Relaxed point defects in V2Mo2C3 (C2/m)

Each is one defect in a periodic cell, named by the atoms that it adds and removes. Nearby atoms may have rearranged, and its site needn't be the most stable one. Unless it was free, the lattice is the bulk crystal's, which may come from another functional.

Ir in place of one Mo atom (C30IrMo19V20), relaxed in r2SCAN:
70
Lattice="-9.7549 0 -0.0154 -4.0446 7.4287 -5.1137 -4.0446 -7.4287 -5.1137" pbc="T T T"
C -8.106 0.002 -10.217
V -14.29 0.002 -9.665
C -15.611 -1.473 -8.999
C -10.72 0.002 -8.997
C -15.611 1.477 -8.999
Mo -12.021 -1.483 -8.341
Ir -7.271 0.002 -8.282
Mo -12.021 1.487 -8.341
Mo -14.737 -4.444 -7.017
Mo -9.868 -2.976 -7.014
Mo -14.715 -1.475 -7.023
Mo -9.864 0.002 -7.014
Mo -14.715 1.479 -7.023
Mo -9.868 2.98 -7.014
Mo -14.737 4.447 -7.017
C -11.161 -4.461 -6.357
C -6.278 -2.954 -6.353
C -11.156 -1.48 -6.355
C -6.283 0.002 -6.357
C -11.156 1.484 -6.355
C -6.277 2.957 -6.353
C -11.16 4.465 -6.357
V -12.45 -5.948 -5.687
V -7.576 -4.458 -5.683
V -12.465 -2.967 -5.695
V -7.576 -1.484 -5.677
V -12.452 0.002 -5.689
V -7.576 1.488 -5.678
V -12.465 2.971 -5.695
V -7.576 4.462 -5.683
V -12.45 5.952 -5.688
C -8.911 -5.937 -5.123
C -4.041 -4.462 -5.109
C -8.92 -2.97 -5.122
C -13.792 -1.484 -5.124
C -8.914 0.002 -5.124
C -13.792 1.487 -5.124
C -8.92 2.974 -5.122
C -4.041 4.466 -5.109
C -8.911 5.941 -5.123
V -5.379 -5.944 -4.558
V -10.238 -4.437 -4.571
V -5.388 -2.967 -4.551
V -10.254 -1.488 -4.56
V -10.254 1.492 -4.56
V -5.388 2.97 -4.551
V -10.238 4.441 -4.571
V -5.379 5.948 -4.558
V -5.366 0.002 -4.538
C -6.683 -4.451 -3.883
C -11.553 -2.973 -3.897
C -6.678 -1.482 -3.887
C -11.553 0.002 -3.891
C -6.678 1.486 -3.888
C -11.553 2.977 -3.897
C -6.683 4.455 -3.883
Mo -3.083 -4.465 -3.228
Mo -7.975 -2.961 -3.221
Mo -3.087 -1.491 -3.226
Mo -7.98 0.002 -3.234
Mo -3.087 1.495 -3.226
Mo -7.975 2.965 -3.221
Mo -3.082 4.469 -3.228
Mo -5.821 -1.477 -1.894
Mo -10.707 0.002 -1.924
Mo -5.821 1.481 -1.895
C -2.234 -1.493 -1.236
C -7.121 0.002 -1.229
C -2.234 1.497 -1.236
V -3.537 0.002 -0.567
